Relaxed structures from a DFT study of these cases:
- a Ga dangling bond (backed by three N) with added F near the interface of Al2SiO5 on GaN(0001)
- a Ga dangling bond (backed by three N) near the interface of Al2SiO5 on GaN(0001)

They can include metastable forms and reference structures, such as a clean host or a free molecule. Learned potentials proposed many of the starting structures, and made any amorphous part.

A periodic cell (Al30FGa75H4N75O76Si15, net moment 1 μB), relaxed in r2SCAN:
276
Lattice="11.4785 0 0 -0.4415 11.47 0 0.5053 -0.5656 23.5528" pbc="T T T"
N 3.587 0.926 0.028
N 0.472 1.666 0.038
N 7.243 8.61 0.036
N 1.015 10.126 0.009
N 9.387 10.874 0.044
N 2.698 3.963 0.081
N 8.079 5.557 0.074
N 10.29 7.854 0.051
Ga 8.45 0.724 0.468
Ga 5.384 1.497 0.493
Ga 7.579 3.733 0.549
Ga 3.641 7.536 0.531
Ga 10.692 3.023 0.615
Ga 4.509 4.516 0.58
Ga 1.42 5.297 0.621
Ga 9.883 6.012 0.601
Ga 6.703 6.831 0.622
Ga 0.592 8.333 0.647
Ga 5.853 9.836 0.554
Ga 2.825 10.555 0.584
Ga 2.238 2.191 0.69
Ga 8.944 9.093 0.714
Ga -0.317 11.369 0.682
N 8.407 0.671 2.402
N 5.384 1.451 2.478
N 10.712 3.061 2.524
N 7.594 3.748 2.515
N 3.625 7.559 2.531
N 5.847 9.867 2.524
N 2.782 10.61 2.55
N 2.295 2.191 2.614
N 4.511 4.498 2.553
N 1.445 5.302 2.576
N 9.825 6.055 2.563
N 6.726 6.811 2.581
N 0.575 8.313 2.583
N 8.95 9.094 2.632
N -0.278 11.314 2.569
Ga 6.712 0.183 3.147
Ga 3.643 0.923 3.2
Ga 8.93 2.461 3.176
Ga 5.84 3.227 3.167
Ga 2.752 3.988 3.199
Ga 11.153 4.785 3.199
Ga 8.052 5.523 3.185
Ga 4.954 6.284 3.172
Ga 1.898 7.055 3.235
Ga 10.279 7.82 3.235
Ga 7.167 8.593 3.209
Ga 4.094 9.333 3.179
Ga 1.03 10.095 3.223
Ga 9.37 10.901 3.233
Ga 0.511 1.688 3.255
F 10.213 1.19 3.97
N 6.733 0.183 5.122
N 5.815 3.243 5.13
N 8.037 5.545 5.148
N 4.942 6.293 5.134
N 4.077 9.351 5.146
N 3.654 0.928 5.162
N 8.844 2.546 5.208
N 2.749 3.997 5.16
N 11.147 4.752 5.154
N 1.872 7.06 5.183
N 10.275 7.803 5.185
N 7.147 8.583 5.163
N 0.997 10.114 5.18
N 9.349 10.776 5.246
N 0.627 1.712 5.258
Ga 11.566 -0.091 5.83
Ga 8.505 0.694 5.789
Ga 5.41 1.457 5.78
Ga 2.352 2.218 5.848
Ga 10.68 2.963 5.787
Ga 7.555 3.78 5.812
Ga 4.5 4.521 5.782
Ga 1.427 5.268 5.8
Ga 9.817 6.019 5.784
Ga 6.696 6.808 5.779
Ga 3.641 7.573 5.803
Ga 0.553 8.342 5.831
Ga 8.914 9.044 5.842
Ga 5.837 9.875 5.79
Ga 2.756 10.623 5.822
N 5.389 1.462 7.732
N 10.699 2.974 7.749
N 4.499 4.515 7.736
N 9.831 6.029 7.73
N 6.698 6.798 7.731
N 3.645 7.563 7.748
N 5.828 9.869 7.748
N 11.571 -0.103 7.808
N 8.502 0.684 7.753
N 2.326 2.207 7.817
N 7.583 3.75 7.762
N 1.435 5.273 7.75
N 0.568 8.354 7.788
N 8.926 9.064 7.793
N 2.75 10.614 7.79
Ga 8.05 5.542 8.334
Ga 6.725 0.196 8.351
Ga 3.652 0.916 8.427
Ga 0.53 1.692 8.396
Ga 8.934 2.475 8.374
Ga 5.812 3.248 8.384
Ga 2.754 4.008 8.414
Ga 11.153 4.751 8.37
Ga 4.943 6.28 8.415
Ga 1.89 7.055 8.399
Ga 10.28 7.81 8.386
Ga 7.147 8.575 8.386
Ga 4.073 9.327 8.433
Ga 9.351 10.856 8.427
Ga 0.993 10.134 8.481
N 6.711 0.225 10.275
N 8.947 2.49 10.341
N 5.808 3.264 10.328
N 11.167 4.753 10.322
N 8.073 5.554 10.257
N 1.898 7.051 10.332
N 10.312 7.807 10.322
N 7.137 8.567 10.323
N 3.641 0.909 10.396
N 0.504 1.689 10.366
N 2.741 4.007 10.38
N 4.937 6.258 10.372
N 4.07 9.296 10.386
N 9.309 10.851 10.415
N 0.981 10.166 10.499
Ga 2.287 2.202 10.893
Ga 7.597 3.794 10.859
Ga 9.832 6.037 10.875
Ga 6.713 6.779 10.913
Ga 5.841 9.885 10.909
Ga 8.441 0.712 10.967
Ga 5.404 1.462 10.952
Ga 10.698 3.001 10.984
Ga 1.432 5.299 10.975
Ga 0.585 8.319 10.959
Ga 8.908 9.015 11.02
Ga 11.486 -0.067 11.056
Ga 4.499 4.509 11.065
Ga 3.639 7.523 11.126
Ga 2.815 10.587 11.127
H 9.01 8.634 12.496
O 6.002 10.356 12.616
O 7.571 3.831 12.708
O 9.791 5.674 12.719
O 6.828 6.401 12.697
O 8.347 1.086 12.837
O 5.453 1.815 12.809
O 2.233 2.092 12.755
O 0.966 8.176 12.768
O 11.087 0.371 12.911
O 11.098 3.155 12.892
O 4.161 4.163 12.93
O 1.184 5.453 12.874
O 3.569 7.075 12.903
O 3.305 10.419 12.891
Al 7.11 2.261 13.415
Al 0.615 1.777 13.52
Al 11.139 4.828 13.5
Al 8.186 5.428 13.517
Al 3.864 2.24 13.613
Al 2.15 6.66 13.802
Al 9.504 0.184 13.889
O 8.135 10.095 14.013
Si 6.448 10.084 14.103
Si 0.55 8.824 14.193
Al 6.348 7.045 14.302
O 1.328 10.211 14.445
Si 2.871 10.791 14.383
Si 4.275 4.765 14.463
O 10.49 8.892 14.473
O 3.46 0.889 14.646
O 8.126 7.037 14.628
O 5.939 8.655 14.633
O 8.746 4.478 14.89
O 5.555 5.601 14.867
Al 8.832 8.637 14.852
O 7.106 2.407 15.084
O 4.082 3.251 15.147
O 2.944 5.514 15.109
O 1.151 7.544 15.093
O 6.473 -0.271 15.162
O 0.786 1.734 15.194
O 11.193 5.242 15.274
O 9.725 0.759 15.469
O 3.55 10.274 15.845
Si 9.76 4.756 16.038
Al 0.092 6.756 16.443
O 8.627 9.242 16.422
Al 1.059 0.829 16.576
Si 6.668 2.446 16.578
Al 5.609 -0.366 16.651
O 5.301 1.528 16.844
Al 3.622 2.408 16.762
O 10.102 3.369 16.864
O 0.754 10.583 16.875
Al 9.488 1.377 17.013
O 1.77 3.517 16.976
Al 2.777 5.052 16.974
O 9.696 6.117 16.96
O 6.604 3.901 17.219
O 2.685 0.983 17.305
O 1.46 6.188 17.425
O 11.15 8.154 17.404
Al 2.651 10.642 17.393
O 7.77 1.612 17.524
Al 11.713 3.246 17.711
O 3.891 6.616 17.681
O 6.71 6.792 17.716
O 4.004 3.894 17.757
Si 8.14 9.711 17.832
O 6.527 10.137 17.752
O 11.307 1.396 17.885
Si 0.384 9.429 17.972
O 9.36 -0.27 18.233
Al 8.427 6.745 18.224
O 2.02 9.063 18.192
O 4.205 10.814 18.213
Al 2.416 7.335 18.443
Si 5.321 6.905 18.51
Al 5.561 4.089 18.595
O 8.434 8.453 18.825
O 11.313 4.114 19.165
Al 5.437 10.068 19.21
O 11.234 10.198 19.209
Al 10.745 0.155 19.252
O 8.814 5.316 19.267
O 4.965 8.308 19.265
Al 7.534 1.729 19.381
O 9.159 2.548 19.436
O 5.387 5.594 19.542
O 6.194 2.82 19.633
Si 9.75 4.096 19.657
O 7.083 0.081 19.952
O 2.08 6.959 20.043
O 10.682 0.907 20.896
O 5.348 10.02 21.068
O 1.754 -0.371 21.28
O 7.661 1.972 21.333
O 1.418 2.568 21.284
O 10.112 3.822 21.283
O 2.336 4.724 21.296
O 9.394 7.306 21.288
O 6.361 7.495 21.336
O 2.94 9.043 21.327
O 8.038 9.859 21.328
O 4.61 2.604 21.414
O 0.289 6.032 21.449
O 0.24 8.65 21.429
Al 9.434 2.146 21.529
Si 6.24 2.931 21.51
Al 0.463 4.239 21.541
O 6.697 4.475 21.494
Al 5.676 5.874 21.497
Si 2.426 6.351 21.487
O 4.059 6.676 21.499
Al 4.613 8.433 21.513
Si 6.748 10.803 21.465
Al 0.837 0.991 21.74
Al 7.936 8.142 21.684
Al 3.049 3.2 21.786
Si 10.881 7.321 21.844
Si 1.533 9.589 21.789
H 4.041 0.362 22.56
H 8.546 5.002 22.606
H 9.893 10.22 22.579
N 7.166 -0.341 23.231
N 9.467 1.939 23.413
N 6.318 2.693 23.416
N 2.323 6.522 23.363
N 11.701 4.188 23.478
N 5.482 5.716 23.527
N 4.635 8.736 23.483

A periodic cell (Al30FGa75H4N75O76Si15, net moment 1 μB), relaxed in r2SCAN:
276
Lattice="11.4785 0 0 -0.4415 11.47 0 0.5053 -0.5656 23.5528" pbc="T T T"
N 0.466 1.668 0.036
N 2.705 4.016 0.002
N 10.276 7.856 0.048
N 7.221 8.611 0.033
N 8.066 5.559 0.072
Ga 8.443 0.725 0.49
Ga 5.381 1.496 0.496
Ga 2.307 2.222 0.538
Ga 7.557 3.741 0.545
Ga 3.628 7.542 0.531
Ga 10.665 3.027 0.593
Ga 4.506 4.533 0.564
Ga 1.411 5.302 0.603
Ga 9.871 6.013 0.596
Ga 6.688 6.834 0.622
Ga 0.581 8.333 0.648
Ga 5.832 9.835 0.558
Ga 2.806 10.562 0.584
Ga -0.374 11.32 0.565
Ga 8.92 9.081 0.71
N 2.358 2.261 2.433
N 8.454 0.689 2.47
N 5.383 1.448 2.476
N 7.597 3.74 2.512
N 4.511 4.511 2.538
N 3.605 7.567 2.528
N 5.831 9.883 2.525
N 2.734 10.632 2.546
N 11.05 11.302 2.455
N 10.688 2.975 2.575
N 1.42 5.301 2.56
N 9.824 6.032 2.558
N 6.716 6.811 2.578
N 0.555 8.338 2.582
N 8.927 9.089 2.628
Ga 0.565 1.651 2.781
Ga 6.697 0.19 3.169
Ga 3.603 0.949 3.206
Ga 8.9 2.459 3.171
Ga 5.823 3.229 3.157
Ga 2.747 4.005 3.161
Ga 11.147 4.77 3.209
Ga 8.041 5.527 3.178
Ga 4.938 6.296 3.168
Ga 1.873 7.069 3.229
Ga 10.27 7.817 3.224
Ga 7.14 8.594 3.204
Ga 4.056 9.353 3.173
Ga 0.965 10.149 3.245
Ga 9.333 10.892 3.197
F 1.468 0.786 4.166
N 6.741 0.178 5.134
N 8.9 2.471 5.129
N 5.826 3.233 5.12
N 2.728 3.957 5.135
N 8.04 5.527 5.139
N 4.938 6.286 5.129
N 4.065 9.349 5.141
N 3.687 0.94 5.194
N 11.128 4.776 5.156
N 1.867 7.033 5.179
N 10.259 7.828 5.175
N 7.154 8.595 5.158
N 0.972 10.054 5.224
N 9.389 10.897 5.156
Ga 8.501 0.685 5.799
Ga 5.424 1.453 5.798
N 0.468 1.755 5.789
Ga 10.591 3.062 5.843
Ga 7.574 3.746 5.769
Ga 4.497 4.504 5.766
Ga 1.431 5.247 5.8
Ga 9.802 6.053 5.782
Ga 6.7 6.801 5.767
Ga 3.635 7.564 5.796
Ga 8.924 9.104 5.793
Ga 5.824 9.867 5.789
Ga 2.746 10.617 5.824
Ga 2.361 2.201 5.897
Ga 0.554 8.3 5.85
Ga 11.134 11.319 5.921
N 5.397 1.458 7.748
N 7.594 3.731 7.726
N 4.498 4.509 7.725
N 9.827 6.04 7.728
N 6.702 6.792 7.72
N 3.642 7.557 7.745
N 5.824 9.865 7.746
N 8.508 0.679 7.754
N 10.666 3.001 7.803
N 1.436 5.259 7.751
N 0.567 8.333 7.807
N 8.926 9.09 7.753
N 2.745 10.608 7.801
N 11.559 -0.143 7.887
N 2.343 2.203 7.869
Ga 8.049 5.531 8.317
Ga 6.724 0.189 8.354
Ga 3.662 0.904 8.447
Ga 0.523 1.687 8.398
Ga 8.913 2.466 8.406
Ga 5.816 3.248 8.374
Ga 2.76 4.008 8.43
Ga 11.152 4.776 8.392
Ga 4.943 6.277 8.402
Ga 1.892 7.042 8.405
Ga 10.268 7.823 8.383
Ga 7.15 8.574 8.363
Ga 4.069 9.32 8.432
Ga 1.001 10.11 8.514
Ga 9.338 10.849 8.471
N 8.072 5.545 10.245
N 6.712 0.221 10.277
N 5.809 3.263 10.323
N 11.166 4.759 10.338
N 1.898 7.045 10.341
N 10.303 7.813 10.324
N 7.14 8.562 10.303
N 3.644 0.899 10.415
N 0.497 1.688 10.376
N 8.937 2.483 10.362
N 2.742 4.006 10.393
N 4.937 6.253 10.364
N 4.071 9.289 10.389
N 9.298 10.843 10.45
N 0.985 10.157 10.528
Ga 2.286 2.197 10.893
Ga 7.591 3.795 10.867
Ga 9.825 6.04 10.876
Ga 6.713 6.775 10.897
Ga 5.843 9.877 10.9
Ga 8.432 0.705 10.991
Ga 5.406 1.461 10.952
Ga 10.695 3.002 10.989
Ga 1.434 5.296 10.99
Ga 0.583 8.31 10.967
Ga 8.897 9.004 11.037
Ga 11.487 -0.07 11.066
Ga 4.501 4.507 11.065
Ga 3.642 7.516 11.125
Ga 2.822 10.578 11.144
H 8.971 8.597 12.508
O 6.024 10.353 12.606
O 7.564 3.839 12.715
O 9.786 5.68 12.722
O 6.831 6.411 12.687
O 5.454 1.818 12.811
O 2.231 2.096 12.759
O 0.971 8.164 12.778
O 11.088 0.375 12.923
O 8.345 1.092 12.853
O 11.091 3.16 12.899
O 4.162 4.163 12.933
O 1.183 5.451 12.887
O 3.574 7.066 12.905
O 3.323 10.404 12.906
Al 7.107 2.267 13.418
Al 0.614 1.785 13.524
Al 11.133 4.833 13.505
Al 8.182 5.435 13.521
Al 3.862 2.244 13.613
Al 2.148 6.666 13.802
Al 9.507 0.192 13.9
O 8.14 10.104 14.021
Si 6.451 10.09 14.099
Si 0.552 8.824 14.197
Al 6.341 7.052 14.29
O 1.328 10.214 14.444
Si 2.873 10.791 14.388
Si 4.272 4.77 14.463
O 10.491 8.884 14.474
O 3.46 0.89 14.646
O 8.117 7.039 14.631
O 5.938 8.662 14.629
O 8.75 4.482 14.893
O 5.555 5.606 14.862
Al 8.83 8.637 14.85
O 7.109 2.412 15.087
O 4.079 3.254 15.149
O 2.944 5.519 15.116
O 1.159 7.552 15.104
O 6.467 -0.266 15.157
O 0.79 1.753 15.198
O 11.189 5.254 15.281
O 9.734 0.768 15.478
O 3.549 10.279 15.854
Si 9.758 4.767 16.045
Al 0.092 6.766 16.443
O 8.627 9.244 16.423
Al 5.607 -0.363 16.649
Al 1.059 0.847 16.58
Si 6.668 2.453 16.578
O 5.302 1.535 16.846
Al 3.628 2.415 16.764
O 10.101 3.387 16.883
O 0.751 10.599 16.876
Al 9.488 1.389 17.018
O 1.763 3.53 16.997
Al 2.772 5.061 16.978
O 9.69 6.128 16.967
O 6.607 3.91 17.215
O 2.685 0.996 17.309
O 1.453 6.194 17.433
O 11.148 8.166 17.401
Al 2.651 10.655 17.398
O 7.768 1.618 17.523
Al 11.709 3.26 17.733
O 3.882 6.628 17.694
O 6.702 6.799 17.721
O 6.523 10.144 17.75
O 4.007 3.903 17.757
Si 8.136 9.716 17.83
O 11.305 1.407 17.894
Si 0.38 9.441 17.968
O 9.354 -0.264 18.234
Al 8.42 6.753 18.225
O 2.015 9.077 18.191
O 4.205 10.827 18.218
Al 2.404 7.348 18.447
Si 5.315 6.916 18.517
Al 5.566 4.102 18.59
O 8.428 8.46 18.826
Al 10.738 0.161 19.25
O 11.308 4.111 19.202
Al 5.437 10.081 19.214
O 11.229 10.206 19.208
O 8.804 5.319 19.268
O 4.963 8.321 19.27
Al 7.53 1.728 19.375
O 9.153 2.548 19.438
O 5.384 5.602 19.545
O 6.203 2.831 19.626
Si 9.732 4.097 19.667
O 7.079 0.083 19.952
O 2.047 6.991 20.05
O 10.67 0.911 20.898
O 5.344 10.034 21.08
O 2.307 4.742 21.239
O 1.733 -0.37 21.277
O 7.651 1.967 21.335
O 1.415 2.573 21.266
O 10.083 3.819 21.296
O 9.374 7.315 21.288
O 6.345 7.503 21.331
O 2.94 9.065 21.305
O 8.029 9.863 21.324
O 4.603 2.598 21.38
O 0.25 6.025 21.445
O 0.229 8.646 21.419
Al 9.418 2.142 21.532
Si 6.23 2.933 21.5
Al 0.443 4.241 21.509
O 6.686 4.477 21.494
Al 5.666 5.881 21.5
Si 2.417 6.362 21.477
O 4.047 6.682 21.485
Al 4.606 8.442 21.511
Si 6.746 10.813 21.472
Al 0.828 1 21.726
Al 3.05 3.234 21.72
Al 7.917 8.147 21.685
Si 10.862 7.323 21.84
Si 1.526 9.585 21.767
H 4.114 0.297 22.488
H 9.749 10.205 22.53
H 8.531 5.005 22.605
N 7.172 -0.338 23.247
N 2.305 6.525 23.347
N 9.449 1.935 23.424
N 6.303 2.694 23.407
N 4.114 0.342 23.508
N 11.687 4.179 23.477
N 5.472 5.732 23.519
N 4.615 8.742 23.481
N 1.511 9.552 23.537
N 9.833 10.294 23.544

A periodic cell (Al30FGa75H4N75O76Si15, charge +1), relaxed in r2SCAN:
276
Lattice="11.4785 0 0 -0.4415 11.47 0 0.5053 -0.5656 23.5528" pbc="T T T"
N 2.703 4.011 -0.001
N 10.276 7.86 0.041
N 7.223 8.606 0.028
N 0.459 1.671 0.102
N 8.06 5.558 0.069
Ga 8.444 0.723 0.482
Ga 5.393 1.488 0.487
Ga 2.351 2.218 0.52
Ga 10.608 3.082 0.533
Ga 7.54 3.743 0.534
Ga 3.628 7.536 0.516
Ga 5.833 9.829 0.549
Ga 4.503 4.533 0.562
Ga 1.403 5.295 0.589
Ga 9.864 6.022 0.582
Ga 6.684 6.833 0.616
Ga 0.584 8.313 0.639
Ga 2.816 10.549 0.571
Ga -0.368 11.272 0.552
Ga 8.917 9.075 0.707
N 2.343 2.212 2.44
N 8.465 0.685 2.468
N 5.384 1.441 2.473
Ga 0.5 1.701 2.483
N 10.636 3.021 2.502
N 7.582 3.739 2.505
N 4.494 4.5 2.539
N 9.818 6.041 2.549
N 3.603 7.564 2.521
N 5.83 9.879 2.52
N 2.734 10.628 2.544
N 11.093 11.31 2.466
N 1.418 5.286 2.554
N 6.712 6.809 2.575
N 0.556 8.331 2.578
N 8.933 9.1 2.627
Ga 6.704 0.182 3.161
Ga 3.618 0.937 3.179
Ga 8.89 2.464 3.153
Ga 5.816 3.229 3.151
Ga 2.734 3.981 3.164
Ga 11.137 4.774 3.191
Ga 8.037 5.526 3.168
Ga 4.933 6.291 3.16
Ga 1.877 7.056 3.219
Ga 10.265 7.816 3.218
Ga 7.141 8.593 3.197
Ga 4.06 9.344 3.17
Ga 0.975 10.127 3.216
Ga 9.352 10.898 3.202
F 0.915 1.319 4.324
N 6.724 0.178 5.127
N 8.921 2.457 5.117
N 5.824 3.226 5.116
N 2.729 3.964 5.144
N 11.14 4.752 5.143
N 8.045 5.519 5.132
N 4.938 6.29 5.123
N 4.053 9.357 5.139
N 3.613 0.946 5.161
N 1.863 7.047 5.171
N 10.264 7.827 5.171
N 7.147 8.592 5.151
N 0.961 10.126 5.188
N 9.38 10.892 5.165
N 0.538 1.687 5.746
Ga 8.485 0.68 5.801
Ga 5.398 1.446 5.779
Ga 10.605 3.046 5.843
Ga 7.582 3.736 5.764
Ga 4.509 4.515 5.767
Ga 1.431 5.26 5.801
Ga 9.809 6.042 5.776
Ga 6.702 6.795 5.763
Ga 3.636 7.567 5.796
Ga 0.557 8.324 5.829
Ga 8.91 9.087 5.794
Ga 5.818 9.862 5.789
Ga 2.739 10.623 5.83
Ga 2.44 2.252 5.985
Ga 11.084 11.238 6.006
N 5.383 1.452 7.729
N 7.605 3.719 7.718
N 4.502 4.505 7.724
N 1.44 5.258 7.749
N 9.837 6.026 7.719
N 6.706 6.785 7.713
N 3.643 7.555 7.742
N 5.823 9.86 7.742
N 8.507 0.672 7.752
N 10.698 2.966 7.779
N 0.57 8.345 7.786
N 8.928 9.083 7.751
N 2.741 10.61 7.801
N 11.554 -0.146 7.925
N 2.344 2.206 7.909
Ga 6.719 0.187 8.349
Ga 8.053 5.524 8.313
Ga 8.927 2.457 8.405
Ga 5.821 3.24 8.372
Ga 11.159 4.759 8.39
Ga 4.948 6.275 8.405
Ga 1.891 7.046 8.402
Ga 10.274 7.814 8.377
Ga 7.15 8.566 8.364
Ga 4.07 9.316 8.435
Ga 3.668 0.894 8.474
Ga 0.53 1.678 8.46
Ga 2.769 4.025 8.457
Ga 1.008 10.102 8.541
Ga 9.321 10.837 8.497
N 8.076 5.54 10.238
N 6.713 0.22 10.268
N 5.813 3.258 10.319
N 11.17 4.747 10.332
N 1.897 7.043 10.334
N 10.307 7.807 10.315
N 7.142 8.557 10.301
N 3.647 0.895 10.43
N 0.503 1.683 10.405
N 8.946 2.477 10.357
N 2.747 4.008 10.408
N 4.941 6.25 10.362
N 4.072 9.287 10.388
N 0.989 10.154 10.539
N 9.299 10.835 10.464
Ga 2.296 2.199 10.916
Ga 7.597 3.79 10.866
Ga 9.829 6.033 10.873
Ga 6.718 6.769 10.899
Ga 5.846 9.873 10.899
Ga 8.43 0.7 10.997
Ga 5.414 1.457 10.962
Ga 10.694 3 11.012
Ga 1.433 5.296 10.999
Ga 0.583 8.303 10.974
Ga 8.898 8.991 11.041
Ga 11.488 -0.08 11.091
Ga 4.511 4.506 11.077
Ga 3.644 7.51 11.125
Ga 2.828 10.57 11.161
H 8.975 8.571 12.508
O 6.042 10.366 12.597
O 7.575 3.833 12.713
O 9.79 5.675 12.716
O 6.834 6.399 12.685
O 5.464 1.816 12.815
O 2.238 2.095 12.773
O 0.978 8.165 12.778
O 11.098 0.372 12.935
O 8.356 1.091 12.853
O 11.096 3.158 12.908
O 4.172 4.157 12.938
O 1.18 5.45 12.89
O 3.575 7.053 12.9
O 3.338 10.396 12.916
Al 7.118 2.265 13.422
Al 0.621 1.786 13.54
Al 11.131 4.833 13.519
Al 8.189 5.43 13.525
Al 3.873 2.239 13.622
Al 2.154 6.658 13.808
Al 9.513 0.188 13.905
O 8.15 10.098 14.02
Si 6.46 10.089 14.092
Si 0.56 8.823 14.199
Al 6.345 7.048 14.287
O 1.337 10.212 14.448
Si 2.882 10.786 14.397
Si 4.279 4.767 14.47
O 10.498 8.878 14.473
O 8.121 7.033 14.628
O 5.939 8.661 14.611
O 3.472 0.885 14.653
Al 8.838 8.63 14.85
O 8.775 4.477 14.893
O 5.561 5.605 14.866
O 7.131 2.412 15.089
O 2.947 5.511 15.119
O 1.17 7.553 15.104
O 6.478 -0.268 15.152
O 0.8 1.767 15.213
O 4.091 3.25 15.154
O 11.197 5.264 15.29
O 9.744 0.773 15.478
O 3.561 10.277 15.86
Si 9.768 4.777 16.057
Al 0.097 6.779 16.443
O 8.63 9.23 16.424
Al 5.622 -0.37 16.646
Al 1.079 0.878 16.602
Si 6.691 2.455 16.58
O 5.329 1.532 16.848
Al 3.668 2.408 16.767
O 10.105 3.413 16.926
O 0.762 10.625 16.885
Al 9.502 1.368 17.027
O 1.745 3.542 17.033
Al 2.765 5.057 16.984
O 9.692 6.144 16.968
O 6.625 3.911 17.219
O 2.708 1.01 17.321
O 1.453 6.203 17.438
O 11.157 8.185 17.395
Al 2.663 10.665 17.401
O 7.788 1.621 17.531
O 4.016 3.906 17.747
O 3.885 6.634 17.695
O 6.7 6.81 17.72
O 6.531 10.14 17.743
Al 11.703 3.275 17.778
Si 8.143 9.713 17.829
O 11.306 1.418 17.916
Si 0.392 9.457 17.966
O 9.371 -0.269 18.23
Al 8.419 6.763 18.218
O 2.026 9.087 18.187
O 4.219 10.831 18.22
Al 2.408 7.358 18.44
Si 5.315 6.921 18.517
Al 5.572 4.106 18.583
O 8.43 8.464 18.835
Al 5.448 10.083 19.213
O 11.251 10.212 19.219
Al 10.747 0.156 19.261
O 11.309 4.104 19.275
O 8.796 5.327 19.265
O 4.966 8.322 19.286
Al 7.516 1.721 19.371
O 9.136 2.552 19.478
O 5.388 5.603 19.543
O 6.188 2.824 19.622
Si 9.708 4.108 19.691
O 7.096 0.067 19.939
O 2.055 7.009 20.045
O 10.662 0.91 20.911
O 5.354 10.036 21.083
O 2.307 4.733 21.211
O 1.722 -0.358 21.323
O 7.617 1.94 21.337
O 1.398 2.564 21.292
O 10.046 3.839 21.32
O 9.378 7.306 21.285
O 6.348 7.495 21.332
O 2.948 9.086 21.295
O 8.041 9.861 21.332
O 4.587 2.573 21.381
O 0.273 6.041 21.436
O 0.228 8.657 21.419
Al 9.388 2.146 21.505
Si 6.21 2.919 21.491
Al 0.43 4.247 21.451
O 6.671 4.462 21.493
Al 5.662 5.875 21.489
Si 2.408 6.353 21.463
O 4.041 6.678 21.485
Al 4.609 8.438 21.485
Si 6.757 10.812 21.468
Al 3.039 3.228 21.711
Al 7.921 8.141 21.675
Al 0.804 1.002 21.761
Si 10.867 7.329 21.831
Si 1.531 9.584 21.763
H 4.129 0.282 22.477
H 9.755 10.198 22.531
H 8.528 5.001 22.602
N 7.179 -0.346 23.249
N 2.308 6.512 23.342
N 9.422 1.932 23.397
N 6.289 2.689 23.409
N 11.683 4.204 23.441
N 4.126 0.326 23.497
N 5.47 5.725 23.517
N 4.619 8.734 23.472
N 1.523 9.531 23.537
N 9.837 10.29 23.545
